Relaxed structures from a DFT study of Mg at the coincidence interface of Mo(110) with O-terminated α-quartz SiO2(0001)

They can include metastable forms and reference structures, such as a clean host or a free molecule. Learned potentials proposed many of the starting structures, and made any amorphous part.

A periodic cell (MgMo100O72Si30), relaxed in r2SCAN with the first 35 atoms held:
203
Lattice="-5.4572 7.7176 0 -11.8239 -5.1451 0 0.0711 -0.8247 23.7967" pbc="T T T"
Mo -11.497 -1.322 0.016
Mo -6.066 6.372 0.036
Mo -10.755 -3.882 0.142
Mo -14.227 -1.244 0.085
Mo -3.311 -1.147 0.101
Mo -9.755 1.146 0.109
Mo -10.728 4.047 0.104
Mo -8.928 -1.288 0.152
Mo -15.163 1.236 0.177
Mo -4.249 1.394 0.173
Mo -5.194 3.97 0.153
Si -12.531 -2.792 21.05
Si -7.523 -2.19 21.165
Si -2.848 -1.933 21.163
Si -14.877 1.474 21.179
Si -10.098 1.715 21.177
Si -5.642 1.717 21.191
O -11.284 -2.181 21.86
O -13.486 1.748 22.001
O -7.02 1.66 22.048
O -8.462 -3.113 22.134
O -4.182 -2.129 22.053
O -1.855 1.932 22.136
O -6.837 -1.115 22.19
O -10.925 0.724 22.181
O -9.459 2.805 22.216
O -1.784 -1.354 22.317
O -4.506 1.902 22.337
O -16.039 1.476 22.351
Mo -13.236 3.101 23.634
Mo -7.103 0.399 23.694
Mo -1.542 0.508 23.728
Mo -12.432 0.595 23.664
Mo -7.851 2.904 23.659
Mo -5.852 -2.061 23.792
Mo -11.581 2.619 2.146
Mo -11.577 -5.105 2.209
Mo -9.72 -2.566 2.228
Mo -13.317 0.015 2.234
Mo -10.66 0.044 2.246
Mo -5.198 0.034 2.209
Mo -14.245 2.587 2.201
Mo -8.79 2.591 2.16
Mo -6.115 2.615 2.207
Mo -3.333 2.593 2.224
Mo -9.712 5.156 2.216
Mo -7.015 5.181 2.213
Mo -12.463 -2.542 2.259
Mo -7.015 -2.511 2.254
Mo -7.887 -0.006 2.252
Mo -2.423 0.029 2.281
Mo -4.248 5.173 2.262
Mo -9.732 1.318 4.446
Mo -6.996 1.309 4.449
Mo -10.616 3.877 4.441
Mo -7.908 3.875 4.447
Mo -10.621 -3.837 4.478
Mo -14.261 -1.256 4.479
Mo -11.532 -1.278 4.484
Mo -6.075 -1.273 4.457
Mo -3.359 -1.257 4.465
Mo -8.824 -1.247 4.476
Mo -15.177 1.318 4.463
Mo -12.437 1.314 4.463
Mo -4.264 1.307 4.475
Mo -1.531 1.312 4.466
Mo -13.348 3.884 4.455
Mo -5.173 3.87 4.465
Mo -6.077 6.439 4.472
Mo -11.532 -5.097 6.689
Mo -6.993 -2.555 6.69
Mo -12.447 -2.538 6.701
Mo -9.71 -2.547 6.707
Mo -13.348 0.012 6.682
Mo -10.628 0.021 6.706
Mo -7.896 0.008 6.689
Mo -5.169 0.029 6.683
Mo -2.421 0.025 6.694
Mo -14.261 2.593 6.678
Mo -11.547 2.6 6.695
Mo -8.799 2.594 6.683
Mo -6.08 2.597 6.681
Mo -3.338 2.597 6.698
Mo -9.71 5.16 6.678
Mo -6.98 5.171 6.681
Mo -4.243 5.165 6.695
Mo -10.629 -3.84 8.896
Mo -6.054 -1.309 8.909
Mo -3.341 -1.261 8.91
Mo -15.159 1.292 8.889
Mo -12.447 1.32 8.873
Mo -9.691 1.313 8.909
Mo -6.995 1.316 8.923
Mo -4.198 1.279 8.891
Mo -10.604 3.865 8.932
Mo -7.909 3.884 8.949
Mo -5.146 3.888 8.936
Mo -6.075 6.449 8.865
Mo -14.262 -1.267 8.954
Mo -8.842 -1.267 8.978
Mo -11.551 -1.229 9.008
Mo -1.498 1.337 9.02
Mo -13.398 3.899 8.989
Mo -5.164 0.033 10.944
Mo -11.494 2.526 10.937
Mo -6.984 5.295 10.921
Mo -11.469 -5.157 11.023
Mo -7.802 -0.077 11.009
Mo -13.369 0.153 11.134
Mo -10.722 0.19 11.139
Mo -5.944 2.431 11.054
Mo -14.237 2.514 11.135
Mo -4.27 5.187 11.118
Mo -6.919 -2.385 11.163
Mo -2.256 0.079 11.178
Mo -3.487 2.54 11.211
Mo -8.754 2.785 11.274
Mo -9.708 5.02 11.267
Mg -9.989 -2.525 11.426
O -10.226 -4.166 12.538
O -14.701 -0.98 12.503
O -4.016 -0.785 12.481
O -8.944 0.815 12.537
O -12.76 3.197 12.505
O -7.182 2.828 12.738
O -5.791 5.034 12.652
O -10.3 -1.245 12.83
O -0.648 0.029 12.83
O -5.711 -2.649 12.922
O -2.907 1.413 12.854
O -12.641 0.288 13.055
Si -9.369 -0.271 13.712
Si -3.653 0.247 13.706
Si -11.865 3.844 13.731
Si -6.477 3.975 13.663
Si -11.193 -4.772 13.764
Si -13.654 -0.721 13.79
O -12.944 -2.079 14.249
O -15.762 1.723 14.327
O -8.066 -0.96 14.395
O -10.778 2.876 14.428
O -5.315 3.274 14.533
O -4.932 0.708 14.575
O -2.651 -0.494 14.721
O -7.53 4.658 14.669
O -7.46 -3.437 14.875
O -10.171 0.403 14.929
O -11.554 -3.965 15.118
O -14.371 -0.227 15.146
Si -5.422 1.963 15.466
Si -12.515 -2.767 15.636
Si -7.812 -2.031 15.589
Si -10.551 1.798 15.623
Si -8.109 5.856 15.571
Si -15.301 0.975 15.678
O -4.142 -2.29 16.003
O -6.934 1.718 15.958
O -4.775 5.533 16.425
O -9.128 -2.196 16.478
O -11.897 1.594 16.459
O -1.965 1.883 16.5
O -11.689 -1.788 16.622
O -6.593 -1.63 16.554
O -9.373 2.235 16.639
O -14.465 1.895 16.717
O -4.535 2.234 16.767
O -7.253 6.151 16.902
Si -5.16 -1.952 17.206
Si -7.904 1.925 17.233
Si -10.341 -1.925 17.498
Si -13.068 1.803 17.535
Si -3.13 2.342 17.528
Si -5.784 6.084 17.555
O -4.692 -0.613 17.961
O -11.63 -5.351 18.051
O -14.769 -1.303 18.089
O -7.831 0.581 18.133
O -7.46 3.175 18.156
O -10.615 4.521 18.236
O -10.118 -0.574 18.36
O -12.817 3.171 18.366
O -10.41 -3.141 18.536
O -13.071 0.579 18.584
O -3.208 1.369 18.81
O -5.832 5.12 18.836
Si -10.969 -4.47 19.223
Si -8.792 -0.168 19.202
Si -11.547 3.664 19.247
Si -13.92 -0.603 19.275
Si -4.063 0.084 19.263
Si -6.711 3.897 19.391
O -12.978 -1.713 19.938
O -8.186 -1.507 19.858
O -10.843 2.373 19.901
O -2.994 -0.872 19.981
O -15.204 2.546 20.018
O -5.672 2.94 20.148
O -12.133 -4.157 20.286
O -5.269 0.422 20.292
O -14.848 0.026 20.444
O -8.993 0.814 20.445
O -6.414 -3.144 20.518
O -7.784 4.416 20.484

A periodic cell (MgMo100O72Si30), relaxed in r2SCAN with the first 35 atoms held:
203
Lattice="-5.4572 7.7176 0 -11.8239 -5.1451 0 0.0711 -0.8247 23.7967" pbc="T T T"
Mo -11.497 -1.322 0.016
Mo -6.066 6.372 0.036
Mo -10.755 -3.882 0.142
Mo -14.227 -1.244 0.085
Mo -3.311 -1.147 0.101
Mo -9.755 1.146 0.109
Mo -10.728 4.047 0.104
Mo -8.928 -1.288 0.152
Mo -15.163 1.236 0.177
Mo -4.249 1.394 0.173
Mo -5.194 3.97 0.153
Si -12.531 -2.792 21.05
Si -7.523 -2.19 21.165
Si -2.848 -1.933 21.163
Si -14.877 1.474 21.179
Si -10.098 1.715 21.177
Si -5.642 1.717 21.191
O -11.284 -2.181 21.86
O -13.486 1.748 22.001
O -7.02 1.66 22.048
O -8.462 -3.113 22.134
O -4.182 -2.129 22.053
O -1.855 1.932 22.136
O -6.837 -1.115 22.19
O -10.925 0.724 22.181
O -9.459 2.805 22.216
O -1.784 -1.354 22.317
O -4.506 1.902 22.337
O -16.039 1.476 22.351
Mo -13.236 3.101 23.634
Mo -7.103 0.399 23.694
Mo -1.542 0.508 23.728
Mo -12.432 0.595 23.664
Mo -7.851 2.904 23.659
Mo -5.852 -2.061 23.792
Mo -11.585 2.62 2.14
Mo -11.579 -5.103 2.21
Mo -9.723 -2.563 2.226
Mo -13.321 0.017 2.231
Mo -10.664 0.045 2.242
Mo -7.887 -0.002 2.249
Mo -5.201 0.038 2.208
Mo -14.249 2.587 2.197
Mo -8.795 2.594 2.156
Mo -6.119 2.617 2.206
Mo -3.337 2.596 2.226
Mo -9.715 5.159 2.214
Mo -7.018 5.184 2.209
Mo -12.468 -2.543 2.251
Mo -7.018 -2.51 2.251
Mo -2.427 0.03 2.281
Mo -4.254 5.176 2.264
Mo -9.743 1.327 4.438
Mo -7.004 1.317 4.449
Mo -13.349 3.884 4.448
Mo -10.622 3.884 4.441
Mo -7.915 3.886 4.446
Mo -10.628 -3.835 4.468
Mo -14.267 -1.254 4.475
Mo -11.54 -1.272 4.482
Mo -6.079 -1.268 4.454
Mo -3.365 -1.253 4.465
Mo -8.832 -1.242 4.46
Mo -15.182 1.321 4.46
Mo -12.45 1.318 4.453
Mo -4.269 1.313 4.475
Mo -1.539 1.32 4.463
Mo -5.182 3.878 4.461
Mo -6.089 6.449 4.48
Mo -11.544 -5.1 6.68
Mo -12.458 -2.542 6.697
Mo -9.72 -2.549 6.688
Mo -6.997 -2.539 6.665
Mo -13.36 0.025 6.679
Mo -10.646 0.034 6.689
Mo -7.912 0.025 6.666
Mo -5.178 0.035 6.683
Mo -2.441 0.024 6.712
Mo -14.27 2.605 6.68
Mo -11.54 2.61 6.693
Mo -8.821 2.605 6.671
Mo -6.098 2.612 6.676
Mo -3.353 2.6 6.693
Mo -9.72 5.172 6.687
Mo -6.992 5.172 6.682
Mo -4.252 5.171 6.682
Mo -10.617 -3.802 8.919
Mo -14.282 -1.264 8.944
Mo -6.065 -1.284 8.906
Mo -3.328 -1.256 8.926
Mo -8.854 -1.221 8.881
Mo -15.185 1.33 8.884
Mo -12.446 1.321 8.888
Mo -9.736 1.31 8.924
Mo -7.015 1.345 8.866
Mo -4.233 1.286 8.896
Mo -13.367 3.875 8.931
Mo -10.624 3.874 8.921
Mo -5.165 3.904 8.911
Mo -6.07 6.466 8.865
Mo -11.54 -1.254 8.996
Mo -1.515 1.328 8.994
Mo -7.963 3.911 8.962
Mo -11.485 -5.104 11.02
Mo -7.156 -2.46 11.028
Mo -7.809 0.019 10.985
Mo -13.424 0.108 11.016
Mo -5.253 0.078 10.964
Mo -5.995 2.516 10.975
Mo -6.839 5.312 11.028
Mo -11.514 2.493 11.065
Mo -14.234 2.577 11.145
Mo -4.315 5.196 11.137
Mo -9.552 -2.46 11.201
Mo -10.835 -0.04 11.249
Mo -2.276 0.042 11.153
Mo -8.944 2.316 11.199
Mo -3.553 2.538 11.189
Mg -9.775 5.111 11.527
O -7.356 3.458 12.367
O -10.198 -4.061 12.496
O -14.711 -0.971 12.476
O -4.202 -0.89 12.541
O -11.4 4.552 12.608
O -12.38 -0.187 12.78
O -0.631 0.197 12.824
O -8.464 0.924 12.804
O -3.027 1.33 12.813
O -12.815 2.469 12.812
O -5.667 5.245 12.841
O -9.985 -1.226 12.853
Si -6.466 4.083 13.619
Si -11.158 -4.661 13.749
Si -13.578 -0.806 13.684
Si -3.695 0.145 13.699
Si -12.026 3.536 13.738
Si -9.103 -0.209 13.781
O -13.11 -2.191 14.316
O -15.698 1.849 14.28
O -5.439 3.029 14.252
O -7.892 -0.957 14.543
O -2.601 -0.577 14.637
O -10.781 2.918 14.575
O -4.907 0.563 14.676
O -7.593 -3.516 14.791
O -7.456 4.59 14.771
O -10.082 0.411 14.902
O -14.158 -0.017 14.96
O -11.498 -3.906 15.138
Si -5.422 1.899 15.406
Si -7.791 -2.148 15.627
Si -15.183 1.062 15.579
Si -8.033 5.847 15.593
Si -12.524 -2.784 15.689
Si -10.494 1.761 15.672
O -6.891 1.674 15.996
O -4.05 -2.296 16.058
O -4.642 5.55 16.327
O -9.136 -2.228 16.484
O -11.825 1.481 16.51
O -6.559 -1.905 16.618
O -11.696 -1.745 16.61
O -1.902 1.807 16.615
O -4.457 2.374 16.594
O -14.381 1.94 16.677
O -9.325 2.197 16.692
O -7.127 6.203 16.869
Si -5.097 -2.036 17.25
Si -7.854 1.888 17.269
Si -10.347 -1.909 17.49
Si -13.016 1.799 17.537
Si -3.139 2.354 17.511
Si -5.649 6.064 17.493
O -11.507 -5.39 18.048
O -4.74 -0.644 17.972
O -14.741 -1.295 18.068
O -7.774 0.538 18.156
O -7.415 3.147 18.171
O -10.101 -0.551 18.336
O -12.748 3.195 18.316
O -10.471 4.466 18.311
O -10.439 -3.109 18.545
O -13.089 0.61 18.62
O -5.734 5.062 18.744
O -3.345 1.395 18.784
Si -10.945 -4.459 19.23
Si -8.784 -0.172 19.206
Si -13.927 -0.595 19.279
Si -4.117 0.072 19.268
Si -11.511 3.66 19.255
Si -6.655 3.906 19.373
O -8.224 -1.519 19.877
O -10.886 2.346 19.927
O -12.991 -1.704 19.952
O -3.02 -0.846 19.995
O -15.179 2.586 20.048
O -5.64 2.952 20.165
O -12.143 -4.153 20.261
O -5.318 0.408 20.299
O -14.877 0.032 20.432
O -8.987 0.835 20.428
O -7.731 4.461 20.445
O -6.408 -3.122 20.496

A slab (MgMo101O72Si30, net moment 3.5 μB), relaxed in r2SCAN with the first 35 atoms held:
204
Lattice="-5.4572 7.7176 0 -11.8239 -5.1451 0 0 0 35.64" pbc="T T F"
Si -12.531 -2.792 15.338
Si -7.523 -2.19 15.453
Si -14.877 1.474 15.468
Si -10.098 1.715 15.466
Si -5.642 1.717 15.479
Si -8.305 5.784 15.452
O -11.284 -2.181 16.149
O -13.486 1.748 16.289
O -7.02 1.66 16.337
O -9.639 5.588 16.342
O -8.462 -3.113 16.423
O -1.855 1.932 16.425
O -6.837 -1.115 16.478
O -10.925 0.724 16.47
O -9.459 2.805 16.505
O -16.039 1.476 16.639
O -4.506 1.902 16.625
O -7.241 6.363 16.605
Mo -7.851 2.904 17.947
Mo -13.236 3.101 17.922
Mo -7.103 0.399 17.982
Mo -1.542 0.508 18.017
Mo -12.432 0.595 17.952
Mo -11.426 -2.147 18.101
Mo -5.852 -2.061 18.081
Mo -5.995 5.548 18.121
Mo -8.857 -2.112 18.238
Mo -9.684 0.322 18.194
Mo -16.141 3.01 18.227
Mo -5.123 3.145 18.238
Mo -2.332 3.076 18.17
Mo -10.656 3.222 18.189
Mo -8.697 5.745 18.187
Mo -15.092 0.411 18.263
Mo -4.177 0.569 18.258
O -3.888 0.282 6.489
O -6.86 4.259 6.542
O -13.827 -0.553 6.608
O -9.394 -0.783 6.691
O -11.232 -4.004 6.813
O -12.024 2.917 6.927
O -3.335 3.762 7.006
O -8.005 1.275 7.315
O -9.92 -3.288 7.414
O -9.959 5.657 7.543
O -5.912 -2.206 7.769
Si -3.976 -0.501 7.882
Si -8.973 0.088 7.99
O -8.261 2.531 7.991
Si -6.903 3.515 7.963
Si -13.982 -1.16 8.093
Si -11.827 3.931 8.134
Si -10.668 -4.453 8.26
O -5.565 2.69 8.344
O -15.461 1.844 8.548
O -13.081 -2.359 8.649
O -2.564 -0.826 8.639
O -10.207 0.739 8.815
O -4.872 0.25 9.014
O -13.187 4.334 8.97
O -8.113 -0.749 9.073
O -10.798 3.3 9.225
O -7.202 4.45 9.261
O -14.231 -0.262 9.404
O -11.472 -4.099 9.622
Si -5.306 1.69 9.576
Si -7.91 5.78 9.807
Si -7.825 -2.079 9.921
Si -15.124 0.99 9.875
Si -10.45 1.889 9.912
Si -12.437 -2.867 10.034
O -9.353 5.404 10.41
O -6.637 1.544 10.458
O -4.188 2.333 10.56
O -4.63 5.59 10.606
O -6.484 -1.938 10.797
O -11.574 -1.732 10.806
O -11.695 1.45 10.849
O -14.292 1.871 10.943
O -9.182 2.038 10.902
O -9.024 -2.298 10.973
O -1.719 1.794 11.103
O -7.07 6.389 11.052
Si -5.055 -2.098 11.48
Si -7.753 1.777 11.565
Si -3.103 2.328 11.737
Si -5.653 6.101 11.74
Si -10.323 -1.903 11.811
Si -12.938 1.744 11.807
O -4.792 -0.742 12.315
O -16.898 2.282 12.416
O -2.979 3.818 12.37
O -7.731 0.446 12.496
O -7.444 3.038 12.533
O -10.475 4.388 12.546
O -12.765 3.136 12.632
O -10.129 -0.535 12.664
O -10.542 -3.061 12.903
O -13.063 0.55 12.896
O -3.478 1.388 12.994
O -5.823 5.044 12.951
Si -13.954 -0.615 13.542
Si -8.801 -0.183 13.512
Si -4.158 0.045 13.538
Si -11.521 3.65 13.52
Si -10.945 -4.451 13.559
Si -6.674 3.886 13.647
O -8.307 -1.534 14.228
O -13.037 -1.718 14.264
O -3.034 -0.808 14.324
O -10.914 2.356 14.258
O -15.162 2.643 14.403
O -5.639 2.991 14.503
O -12.146 -4.182 14.612
O -5.335 0.403 14.607
O -14.886 0.048 14.709
O -8.981 0.843 14.734
O -7.734 4.464 14.744
O -11.862 4.626 14.754
Mo -11.514 1.796 20.226
Mo -8.725 1.765 20.244
Mo -12.398 -3.367 20.34
Mo -9.656 -3.391 20.313
Mo -13.25 -0.811 20.319
Mo -10.595 -0.781 20.33
Mo -7.818 -0.83 20.332
Mo -5.132 -0.787 20.29
Mo -14.177 1.759 20.282
Mo -6.049 1.795 20.289
Mo -3.265 1.77 20.311
Mo -9.641 4.336 20.301
Mo -12.407 4.378 20.336
Mo -6.947 4.355 20.295
Mo -4.182 4.353 20.349
Mo -5.145 6.933 20.295
Mo -2.355 -0.797 20.371
Mo -8.76 -2.072 22.546
Mo -6.01 -2.095 22.535
Mo -15.112 0.493 22.544
Mo -12.378 0.492 22.547
Mo -9.671 0.498 22.514
Mo -6.934 0.483 22.537
Mo -5.112 3.048 22.549
Mo -13.286 3.059 22.535
Mo -10.553 3.053 22.521
Mo -7.841 3.057 22.532
Mo -8.756 5.637 22.54
Mo -11.469 -2.101 22.571
Mo -4.206 0.489 22.555
Mo -1.474 0.487 22.558
Mo -16.016 3.053 22.556
Mo -2.376 3.069 22.564
Mo -6.015 5.621 22.564
Mo -12.382 -3.37 24.783
Mo -9.652 -3.38 24.787
Mo -13.296 -0.803 24.773
Mo -10.564 -0.801 24.787
Mo -7.841 -0.797 24.756
Mo -5.105 -0.797 24.769
Mo -2.377 -0.794 24.791
Mo -14.206 1.772 24.781
Mo -11.472 1.767 24.76
Mo -8.75 1.772 24.761
Mo -6.021 1.78 24.762
Mo -3.289 1.775 24.787
Mo -12.386 4.342 24.751
Mo -9.654 4.347 24.765
Mo -4.193 4.344 24.79
Mo -6.933 4.354 24.761
Mo -5.105 6.925 24.782
Mo -11.477 -2.077 27.02
Mo -8.734 -2.095 27.011
Mo -6.017 -2.08 26.997
Mo -15.112 0.486 26.987
Mo -12.391 0.498 27.011
Mo -9.663 0.481 27.014
Mo -6.931 0.486 27.002
Mo -4.213 0.498 27.013
Mo -1.47 0.48 27.024
Mo -13.281 3.05 26.997
Mo -10.567 3.068 27.001
Mo -7.838 3.052 27.003
Mo -5.121 3.072 26.995
Mo -8.741 5.638 27.018
Mo -6.011 5.624 27.014
Mo -2.356 3.045 27.058
Mo -16.044 3.076 27.055
Mo -9.526 -3.353 29.12
Mo -10.589 -0.829 29.125
Mo -7.814 -0.773 29.125
Mo -5.136 -0.826 29.129
Mo -2.359 -0.762 29.125
Mo -13.348 -0.671 29.126
Mo -11.464 1.801 29.132
Mo -8.762 1.752 29.129
Mo -6.044 1.776 29.138
Mo -3.42 1.764 29.125
Mo -12.358 4.343 29.139
Mo -6.936 4.319 29.137
Mo -9.642 4.37 29.126
Mo -5.053 6.794 29.125
Mo -14.177 1.783 29.156
Mo -4.223 4.34 29.158
Mg -12.384 -3.37 29.59

A slab (MgMo101O72Si30, net moment 3.5 μB), relaxed in r2SCAN with the first 35 atoms held:
204
Lattice="-5.4572 7.7176 0 -11.8239 -5.1451 0 0 0 35.64" pbc="T T F"
Si -12.531 -2.792 15.338
Si -7.523 -2.19 15.453
Si -14.877 1.474 15.468
Si -10.098 1.715 15.466
Si -5.642 1.717 15.479
Si -8.305 5.784 15.452
O -11.284 -2.181 16.149
O -13.486 1.748 16.289
O -7.02 1.66 16.337
O -9.639 5.588 16.342
O -8.462 -3.113 16.423
O -1.855 1.932 16.425
O -6.837 -1.115 16.478
O -10.925 0.724 16.47
O -9.459 2.805 16.505
O -16.039 1.476 16.639
O -4.506 1.902 16.625
O -7.241 6.363 16.605
Mo -7.851 2.904 17.947
Mo -13.236 3.101 17.922
Mo -7.103 0.399 17.982
Mo -1.542 0.508 18.017
Mo -12.432 0.595 17.952
Mo -11.426 -2.147 18.101
Mo -5.852 -2.061 18.081
Mo -5.995 5.548 18.121
Mo -8.857 -2.112 18.238
Mo -9.684 0.322 18.194
Mo -16.141 3.01 18.227
Mo -5.123 3.145 18.238
Mo -2.332 3.076 18.17
Mo -10.656 3.222 18.189
Mo -8.697 5.745 18.187
Mo -15.092 0.411 18.263
Mo -4.177 0.569 18.258
O -3.88 0.288 6.49
O -6.861 4.265 6.544
O -13.82 -0.542 6.611
O -9.385 -0.781 6.69
O -11.231 -4.002 6.813
O -12.017 2.928 6.919
O -3.329 3.771 7
O -7.998 1.275 7.319
O -9.922 -3.284 7.418
O -9.958 5.664 7.541
O -5.91 -2.2 7.774
Si -3.974 -0.495 7.883
Si -8.968 0.089 7.992
O -8.259 2.533 7.991
Si -6.903 3.52 7.964
Si -13.981 -1.155 8.093
Si -11.823 3.936 8.133
Si -10.669 -4.45 8.262
O -5.563 2.697 8.346
O -15.461 1.847 8.55
O -13.082 -2.354 8.649
O -2.563 -0.82 8.644
O -10.204 0.74 8.813
O -4.871 0.255 9.014
O -13.183 4.335 8.97
O -8.112 -0.749 9.076
O -10.795 3.3 9.223
O -7.204 4.454 9.263
O -14.236 -0.261 9.406
O -11.476 -4.098 9.622
Si -5.309 1.693 9.577
Si -7.913 5.783 9.81
Si -7.826 -2.08 9.923
Si -15.127 0.992 9.877
Si -10.451 1.889 9.911
Si -12.441 -2.866 10.034
O -9.358 5.407 10.408
O -6.646 1.545 10.451
O -4.198 2.335 10.568
O -4.635 5.593 10.605
O -6.488 -1.938 10.804
O -11.578 -1.733 10.81
O -11.699 1.45 10.843
O -14.295 1.87 10.947
O -9.187 2.038 10.907
O -9.029 -2.303 10.969
O -1.726 1.795 11.099
O -7.076 6.388 11.059
Si -5.057 -2.096 11.482
Si -7.755 1.78 11.564
Si -3.107 2.33 11.739
Si -5.656 6.103 11.742
Si -10.324 -1.904 11.812
Si -12.939 1.744 11.807
O -4.792 -0.739 12.314
O -16.9 2.286 12.415
O -2.979 3.82 12.371
O -7.729 0.45 12.497
O -7.442 3.042 12.529
O -10.473 4.391 12.549
O -12.762 3.137 12.63
O -10.126 -0.534 12.661
O -10.542 -3.06 12.907
O -13.061 0.551 12.897
O -3.477 1.39 12.998
O -5.821 5.047 12.954
Si -13.953 -0.614 13.542
Si -8.799 -0.183 13.512
Si -4.158 0.046 13.539
Si -11.52 3.65 13.52
Si -10.945 -4.451 13.56
Si -6.674 3.887 13.647
O -8.304 -1.534 14.227
O -13.036 -1.719 14.263
O -3.034 -0.809 14.323
O -10.912 2.356 14.258
O -15.162 2.642 14.402
O -5.64 2.99 14.502
O -12.146 -4.183 14.614
O -5.335 0.403 14.608
O -14.884 0.047 14.709
O -8.981 0.843 14.735
O -7.735 4.463 14.744
O -11.863 4.624 14.755
Mo -11.515 1.795 20.225
Mo -8.725 1.765 20.245
Mo -12.399 -3.367 20.34
Mo -9.655 -3.391 20.313
Mo -13.25 -0.811 20.319
Mo -10.596 -0.782 20.33
Mo -7.818 -0.831 20.333
Mo -5.132 -0.787 20.291
Mo -14.178 1.758 20.283
Mo -6.05 1.795 20.289
Mo -3.265 1.77 20.312
Mo -9.641 4.335 20.302
Mo -12.407 4.377 20.337
Mo -6.946 4.358 20.295
Mo -5.143 6.934 20.296
Mo -2.356 -0.797 20.371
Mo -4.183 4.352 20.35
Mo -8.759 -2.07 22.547
Mo -6.011 -2.094 22.535
Mo -15.112 0.493 22.545
Mo -12.378 0.49 22.547
Mo -9.672 0.497 22.515
Mo -6.933 0.483 22.538
Mo -5.11 3.049 22.549
Mo -13.286 3.06 22.537
Mo -10.555 3.054 22.524
Mo -7.842 3.053 22.535
Mo -8.757 5.637 22.542
Mo -11.469 -2.101 22.568
Mo -4.206 0.489 22.557
Mo -1.474 0.488 22.555
Mo -16.019 3.052 22.553
Mo -2.374 3.067 22.563
Mo -6.018 5.62 22.566
Mo -12.382 -3.37 24.798
Mo -9.651 -3.38 24.786
Mo -13.297 -0.801 24.774
Mo -10.566 -0.802 24.787
Mo -7.841 -0.797 24.755
Mo -5.107 -0.799 24.77
Mo -2.379 -0.792 24.797
Mo -14.207 1.769 24.777
Mo -11.471 1.769 24.764
Mo -8.748 1.773 24.751
Mo -6.022 1.777 24.766
Mo -3.289 1.776 24.784
Mo -12.386 4.342 24.751
Mo -9.657 4.344 24.76
Mo -4.195 4.342 24.789
Mo -6.932 4.352 24.759
Mo -5.106 6.923 24.781
Mo -11.482 -2.088 27.036
Mo -8.75 -2.099 27.007
Mo -6.021 -2.082 26.993
Mo -15.112 0.488 26.991
Mo -12.386 0.485 27.009
Mo -9.659 0.471 27.021
Mo -6.939 0.499 26.995
Mo -4.207 0.507 27.012
Mo -1.46 0.488 27.042
Mo -13.289 3.043 26.991
Mo -2.361 3.047 27.048
Mo -16.042 3.074 27.039
Mo -10.56 3.056 26.998
Mo -7.842 3.053 27.008
Mo -5.12 3.077 27
Mo -8.727 5.637 27.017
Mo -6.013 5.632 27.011
Mo -9.589 -3.329 29.099
Mo -10.539 -0.763 29.095
Mo -5.133 -0.809 29.116
Mo -2.402 -0.834 29.097
Mo -13.328 -0.701 29.111
Mo -3.365 1.748 29.093
Mo -14.169 1.755 29.126
Mo -11.45 1.81 29.149
Mo -12.414 4.325 29.105
Mo -4.234 4.365 29.14
Mo -5.088 6.819 29.109
Mo -7.791 -0.755 29.178
Mo -8.747 1.775 29.158
Mo -6.019 1.778 29.15
Mo -9.647 4.347 29.18
Mo -6.935 4.297 29.154
Mg -6.006 -2.137 31.385
